Relaxed structures: Fm-3m PbS(111) on Cmc21 ZrGeTe4(010)

6 cells of PbS(111) on 2 of ZrGeTe4(010), with [10-1] along [100]; the film is strained by +1.6% and −5.0% in the plane and +2.3% along its normal. The learned potential PET-MAD placed the film on the substrate, for up to three pairs of terminations. DFT then relaxed up to 6 Å on each side of the interface, with the rest of the substrate held and the rest of the film rigid, and the same atoms of each slab alone.

The interface (12 Ge, 42 Pb, 42 S, 48 Te and 12 Zr atoms), relaxed in r2SCAN+rVV10:
156
Lattice="3.9951 0 0 0 22.1823 0 0 0 64" pbc="T T F"
Te 0.006 10.726 7.176
Te 0.006 21.817 7.176
Te 0.002 2.08 8.414
Te 0.002 13.171 8.414
Te 1.993 8.044 8.771
Te 1.993 19.135 8.771
Zr 1.999 0.023 9.297
Zr 1.999 11.114 9.297
Te 1.996 4.697 10.416
Te 1.996 15.788 10.416
Ge 3.994 7.691 10.532
Ge 3.994 18.782 10.532
Ge 1.997 2.131 11.216
Ge 1.997 13.222 11.216
Te 0.003 10.258 11.334
Te 0.003 21.349 11.334
Zr 0 5.552 12.441
Zr 0 16.643 12.441
Te 0 2.52 12.959
Te 0 13.611 12.959
Te 1.998 7.613 13.292
Te 1.998 18.704 13.292
Te 1.998 5.219 14.625
Te 1.998 16.31 14.625
Te 1.998 10.764 15.218
Te 1.998 21.855 15.218
Te 1.998 2.068 16.551
Te 1.998 13.159 16.551
Te 0 8.065 16.883
Te 0 19.157 16.883
Zr 0 0.006 17.402
Zr 0 11.097 17.402
Te 0 4.695 18.535
Te 0 15.787 18.535
Ge 1.998 7.665 18.634
Ge 1.998 18.756 18.634
Ge 0 2.119 19.337
Ge 0 13.21 19.337
Te 1.998 10.241 19.435
Te 1.998 21.332 19.435
Zr 1.998 5.552 20.569
Zr 1.998 16.643 20.569
Te 1.998 2.52 21.087
Te 1.998 13.611 21.087
Te 0 7.613 21.419
Te 0 18.704 21.419
Te 0 5.219 22.753
Te 0 16.31 22.753
Te 0 10.764 23.346
Te 0 21.855 23.346
Te 0 2.068 24.679
Te 0 13.159 24.679
Te 1.998 8.065 25.011
Te 1.998 19.157 25.011
Zr 1.998 0.008 25.537
Zr 1.998 11.093 25.519
Te 1.998 4.717 26.642
Te 1.997 15.753 26.62
Ge 0 7.69 26.757
Ge 0 18.763 26.76
Ge 1.998 2.152 27.463
Ge 1.998 13.194 27.46
Te 0 10.255 27.554
Te 0 21.33 27.574
Zr 0 16.605 28.641
Zr 0 5.62 28.665
Te 0 2.557 29.222
Te 0 13.557 29.232
Te 1.998 7.728 29.513
Te 1.998 18.643 29.552
Te 1.998 5.346 30.831
Te 1.997 16.189 30.797
Pb 0 10.582 32.743
Pb 3.994 3.164 33.018
Pb 3.995 18.222 32.995
S 1.998 11.898 34.044
S 0 8.429 34.316
S 1.997 4.47 34.353
S 3.994 15.919 34.35
S 1.997 19.43 34.381
S 3.994 1.005 34.479
Pb 1.997 9.613 35.959
Pb 3.995 13.357 36.039
Pb 1.997 2.184 36.145
Pb 3.995 6.014 36.091
Pb 1.997 16.982 36.054
Pb 3.995 20.764 36.166
S 1.997 14.54 37.713
S 1.997 7.216 37.755
S 3.994 11.027 37.822
S 3.994 3.642 37.866
S 3.994 18.381 37.892
S 1.997 21.966 37.854
Pb 3.994 1.18 39.566
Pb 1.997 4.877 39.566
Pb 3.994 8.574 39.566
Pb 1.997 12.271 39.566
Pb 3.994 15.968 39.566
Pb 1.997 19.665 39.566
S 1.997 2.412 41.321
S 3.994 6.109 41.321
S 1.997 9.806 41.321
S 3.994 13.503 41.321
S 1.997 17.2 41.321
S 3.994 20.897 41.321
Pb 3.994 3.644 43.076
Pb 1.997 7.341 43.076
Pb 3.994 11.038 43.076
Pb 1.997 14.735 43.076
Pb 3.994 18.433 43.076
Pb 1.997 22.13 43.076
S 3.994 1.18 44.831
S 1.997 4.877 44.831
S 3.994 8.574 44.831
S 1.997 12.271 44.831
S 3.994 15.968 44.831
S 1.997 19.665 44.831
Pb 1.997 2.412 46.586
Pb 3.994 6.109 46.586
Pb 1.997 9.806 46.586
Pb 3.994 13.503 46.586
Pb 1.997 17.2 46.586
Pb 3.994 20.897 46.586
S 3.994 3.644 48.342
S 1.997 7.341 48.342
S 3.994 11.038 48.342
S 1.997 14.735 48.342
S 3.994 18.433 48.342
S 1.997 22.13 48.342
Pb 3.994 1.18 50.097
Pb 1.997 4.877 50.097
Pb 3.994 8.574 50.097
Pb 1.997 12.271 50.097
Pb 3.994 15.968 50.097
Pb 1.997 19.665 50.097
S 0.001 6.123 51.795
S 0.001 13.517 51.795
S 0.001 20.911 51.795
S 1.998 2.596 51.932
S 1.998 9.99 51.932
S 1.998 17.384 51.932
Pb 2.001 0.126 53.607
Pb 0.004 3.757 53.627
Pb 2.001 7.52 53.607
Pb 0.004 11.151 53.627
Pb 2.001 14.914 53.607
Pb 0.004 18.545 53.627
S 0.004 1.262 55.263
S 0.004 8.657 55.263
S 0.004 16.051 55.263
S 2 5.277 55.533
S 2 12.672 55.533
S 2 20.066 55.533
Pb 0.004 6.555 56.856
Pb 0.004 13.949 56.856
Pb 0.004 21.343 56.856

The strained slab of Fm-3m PbS(111) alone (42 Pb and 42 S atoms), relaxed in r2SCAN+rVV10:
84
Lattice="3.9951 0 0 0 22.1823 0 0 0 38.4" pbc="T T F"
Pb 3.992 3.208 7.242
Pb 3.993 10.602 7.24
Pb 3.993 17.997 7.24
S 1.995 4.505 8.543
S 1.996 11.899 8.542
S 1.995 19.294 8.543
S 3.992 1.06 8.777
S 3.992 8.453 8.777
S 3.993 15.849 8.777
Pb 1.995 2.215 10.427
Pb 3.992 5.984 10.44
Pb 1.995 9.609 10.425
Pb 3.993 13.379 10.441
Pb 1.995 17.003 10.426
Pb 3.993 20.776 10.443
S 1.994 7.172 12.114
S 1.994 14.567 12.115
S 1.994 21.962 12.117
S 3.992 3.624 12.24
S 3.991 11.018 12.239
S 3.992 18.413 12.239
Pb 3.991 1.183 13.935
Pb 1.993 4.88 13.935
Pb 3.991 8.577 13.935
Pb 1.993 12.274 13.935
Pb 3.991 15.971 13.935
Pb 1.993 19.668 13.935
S 1.993 2.415 15.69
S 3.991 6.112 15.69
S 1.993 9.809 15.69
S 3.991 13.506 15.69
S 1.993 17.203 15.69
S 3.991 20.9 15.69
Pb 3.991 3.647 17.445
Pb 1.993 7.344 17.445
Pb 3.991 11.041 17.445
Pb 1.993 14.738 17.445
Pb 3.991 18.436 17.445
Pb 1.993 22.133 17.445
S 3.991 1.183 19.2
S 1.993 4.88 19.2
S 3.991 8.577 19.2
S 1.993 12.274 19.2
S 3.991 15.971 19.2
S 1.993 19.668 19.2
Pb 1.993 2.415 20.955
Pb 3.991 6.112 20.955
Pb 1.993 9.809 20.955
Pb 3.991 13.506 20.955
Pb 1.993 17.203 20.955
Pb 3.991 20.9 20.955
S 3.991 3.647 22.71
S 1.993 7.344 22.71
S 3.991 11.041 22.71
S 1.993 14.738 22.71
S 3.991 18.436 22.71
S 1.993 22.133 22.71
Pb 3.991 1.183 24.465
Pb 1.993 4.88 24.465
Pb 3.991 8.577 24.465
Pb 1.993 12.274 24.465
Pb 3.991 15.971 24.465
Pb 1.993 19.668 24.465
S 3.992 6.126 26.163
S 3.992 13.52 26.163
S 3.992 20.914 26.163
S 1.995 2.599 26.3
S 1.995 9.993 26.3
S 1.995 17.387 26.3
Pb 1.998 0.129 27.975
Pb 0.001 3.76 27.996
Pb 1.998 7.523 27.975
Pb 0.001 11.154 27.996
Pb 1.998 14.917 27.975
Pb 0.001 18.548 27.996
S 0.001 1.266 29.631
S 0.001 8.66 29.631
S 0.001 16.054 29.631
S 1.997 5.28 29.902
S 1.997 12.675 29.902
S 1.997 20.069 29.902
Pb 0 6.558 31.224
Pb 0 13.952 31.224
Pb 0 21.346 31.224
